Relaxed structures from a DFT study of S on O's site at the inversion domain boundary of the type IDB* on (10-10) in ZnO (P63mc)

They can include metastable forms and reference structures, such as a clean host or a free molecule. Learned potentials proposed many of the starting structures, and made any amorphous part.

A guest at one site (O143SZn144), relaxed in r2SCAN:
288
Lattice="9.7068 0 0 0 10.4233 0 0 0 33.7427" pbc="T T T"
O 3.27 3.22 0.777
O 9.673 3.22 0.777
O 3.265 8.432 0.845
O 9.678 8.432 0.845
Zn 3.273 10.4 0.838
Zn 9.67 10.4 0.838
O 6.472 3.213 0.861
Zn 0.016 5.201 0.865
Zn 3.221 5.201 0.865
Zn 6.472 5.188 0.873
O 6.472 8.432 0.863
Zn 6.472 10.412 0.865
Zn 1.618 2.5 1.545
O 1.618 0.54 1.75
O 4.858 0.628 1.803
O 8.086 0.628 1.803
Zn 4.844 2.612 1.804
Zn 8.099 2.612 1.804
O 4.847 5.806 1.808
O 8.096 5.806 1.808
O 1.618 5.924 1.755
Zn 4.86 7.783 1.796
Zn 8.083 7.783 1.796
Zn 1.618 7.899 1.772
Zn 1.618 0.05 3.674
S 1.618 3.242 3.663
O 4.902 3.225 3.68
O 8.041 3.225 3.68
Zn 4.84 5.206 3.69
Zn 8.103 5.206 3.69
Zn 1.618 5.498 3.674
O 4.878 8.431 3.656
O 8.065 8.431 3.656
O 1.618 8.468 3.67
Zn 4.883 10.398 3.659
Zn 8.06 10.398 3.659
O 3.275 0.536 4.647
O 9.668 0.536 4.647
O 6.471 0.611 4.632
Zn 6.471 2.584 4.639
O 6.471 5.814 4.619
O 3.273 5.927 4.638
O 9.67 5.927 4.637
Zn 6.471 7.783 4.61
Zn 3.255 7.899 4.619
Zn 9.688 7.899 4.619
Zn 3.428 2.493 4.74
Zn 9.514 2.493 4.74
O 6.471 3.221 6.508
Zn 3.244 5.211 6.477
Zn 6.471 5.205 6.497
Zn 9.698 5.211 6.477
O -0.001 8.435 6.515
O 3.236 8.435 6.515
O 6.471 8.428 6.479
Zn 3.24 10.405 6.547
Zn 6.471 10.408 6.508
Zn 9.702 10.405 6.547
O 3.282 3.227 6.555
O 9.66 3.227 6.555
O 1.618 0.618 7.417
O 4.864 0.594 7.438
O 8.078 0.594 7.438
Zn 1.618 2.648 7.399
O 1.618 5.78 7.402
O 4.857 5.8 7.417
O 8.085 5.8 7.417
Zn 1.618 7.807 7.399
Zn 4.861 7.823 7.404
Zn 8.081 7.823 7.404
Zn 4.885 2.627 7.472
Zn 8.057 2.627 7.472
Zn 1.617 0.642 9.386
Zn 4.856 0.611 9.406
Zn 8.085 0.611 9.406
O 4.861 2.64 9.424
O 8.079 2.64 9.424
O 1.617 2.666 9.375
Zn 1.617 5.82 9.372
Zn 4.853 5.836 9.384
Zn 8.088 5.836 9.384
O 1.617 7.849 9.367
O 4.853 7.865 9.373
O 8.087 7.865 9.373
O 0.007 0.02 10.298
O 3.226 0.02 10.298
O 6.47 0.013 10.316
Zn 0.003 3.258 10.295
Zn 3.231 3.258 10.295
Zn 6.47 3.263 10.327
O 3.235 5.236 10.294
O 6.47 5.24 10.301
O 9.705 5.236 10.294
Zn 0.004 8.463 10.277
Zn 3.229 8.463 10.277
Zn 6.47 8.458 10.289
Zn 0.001 0.659 12.168
Zn 3.232 0.659 12.168
Zn 6.47 0.659 12.181
O 0.001 2.633 12.169
O 3.232 2.633 12.169
O 6.47 2.632 12.192
Zn 0 5.874 12.164
Zn 3.233 5.874 12.164
Zn 6.47 5.873 12.173
O -0.001 7.847 12.156
O 3.234 7.847 12.156
O 6.47 7.845 12.166
O 1.617 0.027 13.094
O 4.848 0.027 13.095
O 8.092 0.027 13.095
Zn 1.617 3.263 13.096
Zn 4.845 3.263 13.101
Zn 8.094 3.263 13.101
O 1.617 5.241 13.089
O 4.849 5.24 13.091
O 8.091 5.24 13.091
Zn 1.617 8.473 13.086
Zn 4.85 8.473 13.088
Zn 8.09 8.473 13.088
Zn 1.617 0.657 14.96
Zn 4.851 0.657 14.962
Zn 8.089 0.657 14.962
O 1.617 2.634 14.962
O 4.85 2.633 14.966
O 8.09 2.633 14.966
Zn 1.617 5.87 14.957
Zn 4.851 5.87 14.958
Zn 8.089 5.87 14.958
O 1.617 7.846 14.954
O 4.851 7.846 14.956
O 8.089 7.846 14.956
O 0 0.028 15.89
O 3.233 0.028 15.89
O 6.47 0.028 15.888
Zn 0 3.264 15.892
Zn 3.233 3.264 15.892
Zn 6.47 3.263 15.889
O 0 5.241 15.887
O 3.233 5.241 15.887
O 6.47 5.24 15.886
Zn 0 8.474 15.886
Zn 3.233 8.474 15.886
Zn 6.47 8.474 15.885
Zn -0.001 0.657 17.756
Zn 3.234 0.657 17.756
Zn 6.47 0.657 17.754
O -0.001 2.634 17.757
O 3.234 2.634 17.757
O 6.47 2.635 17.755
Zn -0.001 5.87 17.754
Zn 3.234 5.87 17.754
Zn 6.47 5.87 17.753
O -0.001 7.847 17.752
O 3.234 7.847 17.752
O 6.47 7.847 17.752
O 1.617 0.029 18.685
O 4.852 0.029 18.684
O 8.088 0.029 18.684
Zn 1.617 3.265 18.683
Zn 4.852 3.265 18.682
Zn 8.088 3.265 18.682
O 1.617 5.242 18.683
O 4.852 5.242 18.682
O 8.088 5.242 18.682
Zn 1.617 8.476 18.681
Zn 4.852 8.476 18.68
Zn 8.088 8.476 18.68
O 1.617 2.636 20.549
O 4.852 2.636 20.548
O 8.088 2.636 20.548
O 1.617 7.848 20.548
O 4.853 7.848 20.548
O 8.088 7.848 20.548
Zn 1.617 0.658 20.552
Zn 4.853 0.658 20.551
Zn 8.088 0.658 20.551
Zn 1.617 5.871 20.551
Zn 4.852 5.87 20.55
Zn 8.088 5.87 20.55
O -0.001 0.031 21.478
O 3.235 0.031 21.478
O 6.47 0.031 21.478
Zn -0.001 3.27 21.469
Zn 3.235 3.27 21.469
Zn 6.47 3.27 21.469
O -0.001 5.243 21.478
O 3.235 5.243 21.478
O 6.47 5.243 21.477
Zn -0.001 8.481 21.47
Zn 3.235 8.481 21.47
Zn 6.47 8.481 21.47
O 0.001 2.631 23.337
O 3.234 2.631 23.337
O 6.471 2.631 23.337
O 0 7.844 23.339
O 3.234 7.844 23.339
O 6.471 7.844 23.339
Zn 0 0.652 23.354
Zn 3.235 0.652 23.354
Zn 6.471 0.652 23.354
Zn 0 5.865 23.354
Zn 3.234 5.865 23.354
Zn 6.471 5.865 23.353
Zn 1.617 3.233 24.245
Zn 4.852 3.234 24.241
Zn 8.089 3.234 24.241
Zn 1.617 8.443 24.249
Zn 4.853 8.443 24.247
Zn 8.089 8.443 24.247
O 1.617 0.048 24.263
O 4.853 0.048 24.261
O 8.089 0.048 24.261
O 1.617 5.261 24.263
O 4.853 5.262 24.26
O 8.089 5.262 24.26
Zn 1.618 0.007 26.23
Zn 4.852 0.007 26.227
Zn 8.091 0.007 26.227
O 1.618 3.192 26.211
O 4.851 3.192 26.206
O 8.092 3.192 26.206
Zn 1.618 5.22 26.23
Zn 4.853 5.22 26.227
Zn 8.09 5.22 26.227
O 1.618 8.403 26.216
O 4.852 8.403 26.214
O 8.091 8.403 26.214
O 0 0.608 27.138
O 3.236 0.608 27.138
O 6.471 0.608 27.132
Zn 0 2.588 27.115
Zn 3.236 2.588 27.115
Zn 6.471 2.587 27.104
O 0 5.82 27.139
O 3.236 5.82 27.139
O 6.471 5.821 27.134
Zn 0 7.799 27.125
Zn 3.236 7.799 27.125
Zn 6.471 7.799 27.119
O 3.238 3.21 28.99
O 6.472 3.213 28.974
O 9.705 3.21 28.99
Zn 3.238 5.184 29.01
Zn 6.472 5.186 29.004
Zn 9.706 5.184 29.01
O 0.001 8.42 29.001
O 3.236 8.42 29.001
O 6.472 8.42 28.996
Zn 0 10.393 29.007
Zn 3.237 10.393 29.007
Zn 6.472 10.392 28.999
O 1.618 0.603 29.929
O 4.857 0.604 29.926
O 8.087 0.604 29.926
Zn 1.618 2.581 29.908
Zn 4.863 2.583 29.906
Zn 8.08 2.583 29.906
O 1.618 5.817 29.931
O 4.856 5.818 29.932
O 8.087 5.818 29.932
Zn 1.618 7.794 29.931
Zn 4.856 7.794 29.928
Zn 8.088 7.794 29.928
O 1.618 3.212 31.774
O 4.879 3.219 31.766
O 8.064 3.219 31.766
Zn 1.618 5.191 31.8
Zn 4.861 5.195 31.803
Zn 8.083 5.195 31.803
O 1.618 8.422 31.802
O 4.858 8.422 31.795
O 8.085 8.422 31.795
Zn 1.618 10.398 31.798
Zn 4.863 10.398 31.792
Zn 8.081 10.398 31.792
O 3.242 0.609 32.716
O 6.472 0.608 32.737
O 9.701 0.609 32.716
Zn 3.26 2.587 32.662
Zn 6.472 2.588 32.738
Zn 9.683 2.587 32.662
O 3.238 5.816 32.729
O 6.472 5.822 32.748
O 9.705 5.816 32.729
Zn 3.24 7.791 32.726
Zn 6.472 7.8 32.739
Zn 9.703 7.791 32.726

A guest at one site (O143SZn144), relaxed in r2SCAN:
288
Lattice="9.7068 0 0 0 10.4233 0 0 0 33.7427" pbc="T T T"
Zn 3.431 10.308 0.741
Zn 9.516 10.308 0.741
O 3.275 3.309 0.845
O 9.672 3.309 0.845
O 3.277 8.347 0.838
O 9.67 8.347 0.838
Zn 6.474 10.396 0.839
O 6.474 3.199 0.861
Zn 6.474 5.17 0.867
Zn 3.256 5.284 0.858
Zn 9.691 5.284 0.858
O 6.474 8.419 0.853
S 1.62 0.623 1.827
O 4.905 0.609 1.806
O 8.042 0.609 1.806
Zn 4.843 2.589 1.795
Zn 8.104 2.589 1.795
Zn 1.62 2.879 1.81
O 4.879 5.814 1.828
O 8.068 5.814 1.828
O 1.62 5.851 1.815
Zn 4.884 7.78 1.826
Zn 8.063 7.78 1.826
Zn 1.62 7.857 1.812
O 4.848 3.191 3.676
O 8.097 3.191 3.676
O 1.619 3.307 3.73
Zn 4.861 5.168 3.689
Zn 8.084 5.168 3.689
Zn 1.619 5.283 3.713
O 1.619 8.349 3.736
O 4.858 8.436 3.68
O 8.087 8.436 3.68
Zn 4.845 10.42 3.683
Zn 8.1 10.42 3.683
Zn 1.619 10.309 3.947
O 6.473 0.597 4.622
Zn 0.017 2.582 4.614
Zn 3.222 2.581 4.614
Zn 6.473 2.569 4.605
O 3.266 5.815 4.64
O 6.473 5.815 4.621
O 9.68 5.815 4.64
Zn 3.274 7.78 4.638
Zn 6.473 7.792 4.61
Zn 9.671 7.779 4.639
O 3.272 0.604 4.709
O 9.673 0.604 4.709
O 3.238 3.207 6.495
O 6.472 3.213 6.476
O 9.705 3.207 6.495
Zn 3.24 5.184 6.513
Zn 6.472 5.193 6.498
Zn 9.704 5.184 6.513
O 3.242 8.425 6.504
O 6.472 8.422 6.482
O 9.701 8.425 6.504
Zn 6.472 10.405 6.497
Zn 3.26 10.403 6.578
Zn 9.684 10.403 6.578
O 1.618 0.581 7.442
O 4.88 0.588 7.449
O 8.063 0.588 7.449
Zn 1.618 2.612 7.405
Zn 4.86 2.614 7.403
Zn 8.083 2.614 7.403
O 1.618 5.794 7.414
O 4.858 5.793 7.42
O 8.085 5.793 7.42
Zn 1.618 7.821 7.4
Zn 4.863 7.819 7.407
Zn 8.08 7.819 7.407
Zn 1.617 0.638 9.408
Zn 4.861 0.639 9.41
Zn 8.079 0.639 9.41
O 1.616 2.663 9.374
O 4.854 2.667 9.373
O 8.086 2.667 9.373
Zn 1.617 5.841 9.383
Zn 4.854 5.838 9.388
Zn 8.086 5.838 9.388
O 1.616 7.87 9.369
O 4.854 7.868 9.373
O 8.085 7.868 9.373
O 3.238 0.031 10.304
O 6.47 0.028 10.319
O 9.702 0.031 10.304
Zn 3.235 3.266 10.281
Zn 6.47 3.267 10.286
Zn 9.705 3.266 10.281
O 0 5.245 10.296
O 3.233 5.245 10.296
O 6.47 5.245 10.302
Zn 3.235 8.474 10.277
Zn 6.47 8.473 10.285
Zn 9.705 8.474 10.277
Zn 3.234 0.67 12.172
Zn 6.469 0.671 12.183
Zn 9.704 0.67 12.172
O 3.234 2.644 12.158
O 6.469 2.645 12.162
O 9.704 2.644 12.158
Zn 3.233 5.883 12.165
Zn 6.469 5.882 12.169
Zn 9.705 5.883 12.165
O 3.234 7.856 12.156
O 6.469 7.855 12.162
O 9.705 7.856 12.156
O 1.616 0.037 13.092
O 4.849 0.036 13.097
O 8.089 0.036 13.097
Zn 1.616 3.272 13.085
Zn 4.85 3.272 13.087
Zn 8.088 3.272 13.087
O 1.616 5.249 13.088
O 4.85 5.249 13.089
O 8.088 5.249 13.089
Zn 1.616 8.482 13.084
Zn 4.85 8.482 13.086
Zn 8.088 8.482 13.086
Zn 1.616 0.666 14.958
Zn 4.85 0.667 14.962
Zn 8.088 0.667 14.962
O 1.615 2.643 14.953
O 4.851 2.643 14.955
O 8.087 2.643 14.955
Zn 1.616 5.878 14.955
Zn 4.851 5.878 14.957
Zn 8.087 5.878 14.956
O 1.616 7.854 14.952
O 4.851 7.854 14.954
O 8.087 7.854 14.954
O 3.232 0.036 15.887
O 6.469 0.036 15.887
O 9.706 0.036 15.887
Zn 3.233 3.271 15.884
Zn 6.469 3.271 15.884
Zn 9.705 3.271 15.884
O 3.233 5.248 15.885
O 6.469 5.248 15.884
O 9.705 5.248 15.885
Zn 3.233 8.482 15.883
Zn 6.469 8.482 15.883
Zn 9.705 8.482 15.883
O 3.234 7.853 17.749
O 6.469 7.853 17.749
O 9.705 7.853 17.749
Zn 3.233 0.665 17.752
Zn 6.469 0.665 17.753
Zn 9.705 0.665 17.752
O 3.234 2.642 17.75
O 6.469 2.642 17.75
O 9.705 2.642 17.75
Zn 3.234 5.876 17.751
Zn 6.469 5.876 17.751
Zn 9.705 5.876 17.751
O 1.616 0.035 18.679
O 4.851 0.035 18.68
O 8.087 0.035 18.68
Zn 1.616 3.271 18.678
Zn 4.851 3.271 18.679
Zn 8.087 3.271 18.679
O 1.616 5.247 18.68
O 4.851 5.247 18.68
O 8.087 5.247 18.68
Zn 1.616 8.482 18.677
Zn 4.851 8.482 18.677
Zn 8.087 8.482 18.677
Zn 1.617 0.664 20.546
Zn 4.852 0.663 20.547
Zn 8.088 0.663 20.547
O 1.617 2.641 20.545
O 4.852 2.641 20.546
O 8.088 2.641 20.545
Zn 1.617 5.875 20.548
Zn 4.852 5.874 20.548
Zn 8.088 5.874 20.548
O 1.617 7.852 20.543
O 4.852 7.852 20.544
O 8.088 7.852 20.544
O -0.001 0.035 21.471
O 3.234 0.035 21.471
O 6.47 0.035 21.473
Zn -0.001 3.274 21.467
Zn 3.234 3.274 21.467
Zn 6.47 3.273 21.468
O 3.234 5.247 21.475
O 6.47 5.246 21.475
O 9.706 5.247 21.475
Zn -0.001 8.485 21.465
Zn 3.234 8.485 21.465
Zn 6.47 8.485 21.466
Zn 0.001 0.656 23.346
Zn 3.234 0.656 23.346
Zn 6.471 0.655 23.349
O 0.001 2.635 23.336
O 3.235 2.635 23.336
O 6.471 2.635 23.338
O 0.001 7.844 23.333
O 3.234 7.844 23.333
O 6.471 7.844 23.334
Zn 0.001 5.865 23.352
Zn 3.235 5.865 23.352
Zn 6.471 5.865 23.352
O 4.851 0.048 24.249
O 8.091 0.048 24.249
Zn 1.618 3.234 24.247
Zn 4.852 3.234 24.246
Zn 8.09 3.233 24.246
Zn 1.618 8.444 24.242
Zn 4.852 8.444 24.239
Zn 8.09 8.444 24.239
O 1.618 0.049 24.253
O 1.618 5.262 24.262
O 4.853 5.262 24.26
O 8.089 5.262 24.26
Zn 1.62 0.011 26.219
Zn 4.848 0.011 26.214
Zn 8.098 0.011 26.214
O 1.62 3.194 26.214
O 4.852 3.194 26.213
O 8.094 3.194 26.213
Zn 1.62 5.221 26.229
Zn 4.852 5.221 26.226
Zn 8.094 5.221 26.226
O 1.62 8.405 26.21
O 4.852 8.405 26.207
O 8.094 8.405 26.207
O 0.004 0.61 27.129
O 3.235 0.61 27.129
O 6.473 0.613 27.104
Zn 0.003 2.59 27.125
Zn 3.236 2.59 27.125
Zn 6.473 2.591 27.115
O 0.002 5.821 27.139
O 3.237 5.821 27.139
O 6.473 5.82 27.131
Zn 0.003 7.8 27.118
Zn 3.237 7.8 27.118
Zn 6.473 7.798 27.105
O 0.007 3.209 29.002
O 3.234 3.209 29.002
O 6.474 3.209 28.992
Zn 0.004 5.182 29.008
Zn 3.236 5.182 29.008
Zn 6.474 5.18 28.999
O 0.003 8.418 28.996
O 3.238 8.418 28.996
O 6.474 8.416 28.983
Zn 0.009 10.393 28.996
Zn 3.232 10.393 28.996
Zn 6.474 10.389 28.962
O 1.62 0.601 29.927
O 4.865 0.607 29.885
O 8.083 0.607 29.885
Zn 1.62 2.579 29.938
Zn 4.857 2.585 29.924
Zn 8.091 2.585 29.924
O 1.62 5.815 29.935
O 4.859 5.81 29.929
O 8.089 5.81 29.929
Zn 1.62 7.794 29.926
Zn 4.86 7.785 29.913
Zn 8.088 7.785 29.913
Zn 4.888 10.392 31.735
Zn 8.06 10.392 31.735
O 1.621 3.19 31.814
O 4.86 3.202 31.794
O 8.088 3.202 31.794
Zn 1.621 5.166 31.799
Zn 4.863 5.176 31.797
Zn 8.085 5.176 31.797
O 1.621 8.437 31.793
O 4.868 8.417 31.781
O 8.08 8.417 31.781
Zn 1.621 10.417 31.806
O 3.285 0.606 32.669
O 6.474 0.598 32.715
O 9.663 0.606 32.669
Zn 6.474 2.58 32.735
O 0.002 5.815 32.709
O 3.239 5.815 32.709
O 6.474 5.806 32.742
Zn 0 7.783 32.692
Zn 3.242 7.783 32.692
Zn 6.474 7.783 32.731
Zn 3.247 2.588 32.756
Zn 9.701 2.588 32.756

A guest at one site (O143SZn144), relaxed in r2SCAN:
288
Lattice="9.7068 0 0 0 10.4233 0 0 0 33.7427" pbc="T T T"
Zn 0.001 0.045 0.87
S 0.001 3.235 0.858
O 3.286 3.22 0.877
O 6.423 3.22 0.877
Zn 3.224 5.201 0.887
Zn 6.485 5.201 0.887
Zn 0.001 5.491 0.872
O 3.26 8.425 0.855
O 6.449 8.425 0.855
O 0.001 8.462 0.869
Zn 3.265 10.392 0.856
Zn 6.444 10.392 0.856
O 1.658 0.534 1.845
O 8.051 0.534 1.845
O 4.855 0.607 1.829
Zn 4.855 2.583 1.843
O 4.855 5.809 1.821
O 1.656 5.92 1.838
O 8.053 5.921 1.838
Zn 4.855 7.781 1.815
Zn 1.638 7.894 1.825
Zn 8.072 7.894 1.825
Zn 1.813 2.494 1.941
Zn 7.897 2.494 1.941
O 4.854 3.209 3.711
Zn 1.627 5.199 3.671
Zn 4.854 5.191 3.691
Zn 8.081 5.199 3.671
O 1.62 8.426 3.717
O 4.854 8.417 3.683
O 8.089 8.426 3.717
Zn 1.622 10.394 3.735
Zn 4.854 10.394 3.696
Zn 8.086 10.394 3.735
O 1.666 3.216 3.757
O 8.043 3.216 3.757
O 0.001 0.624 4.632
O 3.248 0.603 4.645
O 6.46 0.603 4.645
Zn 0.001 2.601 4.613
O 0.001 5.8 4.61
O 3.24 5.813 4.63
O 6.469 5.813 4.63
Zn 0.001 7.773 4.62
Zn 3.243 7.784 4.622
Zn 6.466 7.784 4.622
Zn 3.268 2.575 4.686
Zn 6.441 2.575 4.686
O 0 3.217 6.495
O 3.244 3.223 6.537
O 6.463 3.223 6.537
Zn 0 5.196 6.494
Zn 3.236 5.203 6.508
Zn 6.471 5.203 6.508
O 0 8.431 6.485
O 3.239 8.425 6.492
O 6.469 8.425 6.492
Zn 0 10.412 6.507
Zn 3.241 10.403 6.522
Zn 6.467 10.403 6.522
O 1.618 0.588 7.419
O 4.854 0.587 7.434
O 8.09 0.588 7.419
Zn 1.611 2.618 7.412
Zn 4.854 2.618 7.447
Zn 8.096 2.618 7.412
O 1.614 5.803 7.41
O 4.854 5.802 7.42
O 8.094 5.803 7.41
Zn 1.616 7.83 7.398
Zn 4.854 7.827 7.407
Zn 8.091 7.83 7.398
Zn 1.616 0.625 9.387
Zn 4.852 0.618 9.402
Zn 8.089 0.625 9.387
O 4.852 2.646 9.405
O 1.615 2.653 9.378
O 8.09 2.653 9.378
Zn 1.615 5.838 9.378
Zn 4.852 5.838 9.387
Zn 8.09 5.838 9.378
O 1.616 7.867 9.366
O 4.852 7.867 9.374
O 8.089 7.867 9.366
O -0.001 0.025 10.296
O 3.23 0.022 10.3
O 6.475 0.022 10.3
Zn 3.228 3.26 10.29
Zn 6.476 3.26 10.29
Zn 9.706 3.26 10.285
O -0.001 5.239 10.291
O 3.232 5.239 10.292
O 6.473 5.239 10.292
Zn 3.232 8.467 10.28
Zn 6.473 8.467 10.279
Zn 9.706 8.469 10.276
Zn 3.233 0.665 12.167
Zn 6.471 0.665 12.167
Zn 9.705 0.664 12.164
O 3.232 2.638 12.164
O 6.472 2.638 12.164
O 9.705 2.638 12.16
Zn 3.233 5.876 12.162
Zn 6.471 5.876 12.162
Zn 9.705 5.877 12.16
O 3.233 7.849 12.156
O 6.47 7.849 12.156
O 9.705 7.85 12.153
O 1.615 0.031 13.088
O 4.852 0.031 13.087
O 8.089 0.031 13.088
Zn 1.614 3.267 13.088
Zn 4.852 3.266 13.085
Zn 8.089 3.267 13.088
O 1.615 5.244 13.085
O 4.852 5.243 13.084
O 8.089 5.244 13.085
Zn 1.615 8.477 13.082
Zn 4.852 8.477 13.082
Zn 8.088 8.477 13.082
O 4.852 7.85 14.95
Zn 1.616 0.661 14.955
Zn 4.852 0.661 14.954
Zn 8.088 0.661 14.955
O 1.616 2.638 14.954
O 4.852 2.638 14.953
O 8.088 2.638 14.954
Zn 1.616 5.873 14.952
Zn 4.852 5.873 14.951
Zn 8.087 5.873 14.952
O 1.616 7.85 14.95
O 8.087 7.85 14.95
O 3.234 0.032 15.882
O 6.469 0.032 15.882
O 9.705 0.032 15.883
Zn 3.234 3.267 15.88
Zn 6.469 3.267 15.88
Zn 9.705 3.267 15.882
O 3.234 5.244 15.88
O 6.469 5.244 15.88
O 9.705 5.244 15.881
Zn 3.234 8.478 15.879
Zn 6.469 8.478 15.879
Zn 9.705 8.478 15.88
Zn 3.234 0.661 17.748
Zn 6.47 0.661 17.748
Zn 9.705 0.661 17.749
O 3.234 2.638 17.746
O 6.47 2.638 17.746
O 9.705 2.638 17.747
Zn 3.234 5.873 17.747
Zn 6.47 5.873 17.747
Zn 9.705 5.873 17.747
O 3.234 7.85 17.746
O 6.47 7.85 17.746
O 9.705 7.85 17.746
O 1.616 0.033 18.677
O 4.852 0.033 18.677
O 8.087 0.033 18.677
Zn 1.616 3.268 18.673
Zn 4.852 3.268 18.673
Zn 8.087 3.268 18.673
O 1.616 5.245 18.676
O 4.852 5.245 18.676
O 8.087 5.245 18.676
Zn 1.616 8.48 18.674
Zn 4.852 8.479 18.674
Zn 8.087 8.479 18.674
Zn 1.616 0.661 20.545
Zn 4.852 0.661 20.545
Zn 8.088 0.661 20.545
O 1.615 2.638 20.539
O 4.852 2.639 20.539
O 8.089 2.638 20.539
Zn 1.616 5.874 20.544
Zn 4.852 5.873 20.544
Zn 8.089 5.874 20.544
O 1.616 7.851 20.541
O 4.852 7.851 20.541
O 8.088 7.851 20.541
O 3.234 0.034 21.471
O 6.47 0.034 21.471
O 9.705 0.034 21.473
Zn 3.233 3.273 21.458
Zn 6.471 3.273 21.458
Zn 9.706 3.272 21.462
O 3.234 5.246 21.47
O 6.47 5.246 21.47
O 9.705 5.246 21.472
Zn 3.234 8.484 21.463
Zn 6.47 8.484 21.463
Zn 9.706 8.484 21.465
Zn 3.234 0.653 23.348
Zn 6.471 0.653 23.348
O -0.001 2.633 23.33
O 3.233 2.633 23.325
O 6.473 2.633 23.325
Zn -0.001 5.867 23.349
Zn 3.233 5.868 23.346
Zn 6.472 5.868 23.346
O -0.001 7.846 23.334
O 3.233 7.847 23.331
O 6.472 7.847 23.331
Zn -0.001 0.654 23.35
Zn 1.618 3.237 24.234
Zn 4.853 3.239 24.222
Zn 8.088 3.237 24.234
Zn 1.617 8.444 24.244
Zn 4.853 8.443 24.238
Zn 8.089 8.444 24.244
O 1.617 0.049 24.258
O 4.853 0.048 24.252
O 8.088 0.049 24.258
O 1.617 5.264 24.257
O 4.853 5.267 24.251
O 8.088 5.264 24.257
Zn 1.619 0.006 26.225
Zn 4.854 0.005 26.217
Zn 8.089 0.006 26.225
O 1.621 3.191 26.2
O 4.854 3.193 26.184
O 8.087 3.191 26.2
Zn 1.62 5.22 26.225
Zn 4.854 5.22 26.219
Zn 8.088 5.22 26.225
O 1.618 8.402 26.211
O 4.854 8.401 26.206
O 8.09 8.402 26.211
O 0 0.605 27.133
O 3.239 0.607 27.13
O 6.469 0.607 27.13
Zn 0.001 2.585 27.097
Zn 3.245 2.586 27.096
Zn 6.463 2.586 27.096
O 0 5.819 27.133
O 3.239 5.819 27.134
O 6.469 5.819 27.134
Zn 0 7.798 27.121
Zn 3.238 7.798 27.117
Zn 6.47 7.798 27.117
O 0.001 3.208 28.972
O 3.262 3.215 28.964
O 6.447 3.215 28.964
Zn 0.001 5.183 29.004
Zn 3.243 5.187 29.007
Zn 6.466 5.187 29.007
O 0.001 8.417 29
O 3.241 8.417 28.994
O 6.468 8.417 28.994
Zn 0.001 10.39 29.003
Zn 3.245 10.389 28.997
Zn 6.463 10.389 28.997
O 1.625 0.605 29.914
O 4.854 0.603 29.936
O 8.084 0.605 29.914
Zn 1.643 2.583 29.857
Zn 4.855 2.584 29.934
Zn 8.066 2.583 29.858
O 1.621 5.812 29.927
O 4.854 5.818 29.946
O 8.088 5.812 29.927
Zn 1.623 7.787 29.922
Zn 4.854 7.796 29.936
Zn 8.086 7.787 29.923
O 1.654 3.215 31.717
O 8.056 3.215 31.717
O 4.855 3.208 31.801
Zn 1.604 5.196 31.807
Zn 4.855 5.183 31.815
Zn 8.106 5.196 31.807
O 1.648 8.427 31.786
O 4.855 8.427 31.804
O 8.062 8.427 31.786
Zn 1.656 10.394 31.779
Zn 4.855 10.407 31.807
Zn 8.053 10.394 31.779
Zn 0.002 2.495 32.483
O 0.001 0.535 32.69
O 3.241 0.624 32.744
O 6.469 0.623 32.744
Zn 3.228 2.607 32.744
Zn 6.482 2.607 32.744
O 3.23 5.801 32.749
O 6.479 5.801 32.749
O 0.001 5.919 32.696
Zn 3.243 7.779 32.738
Zn 6.466 7.779 32.738
Zn 0.001 7.894 32.715
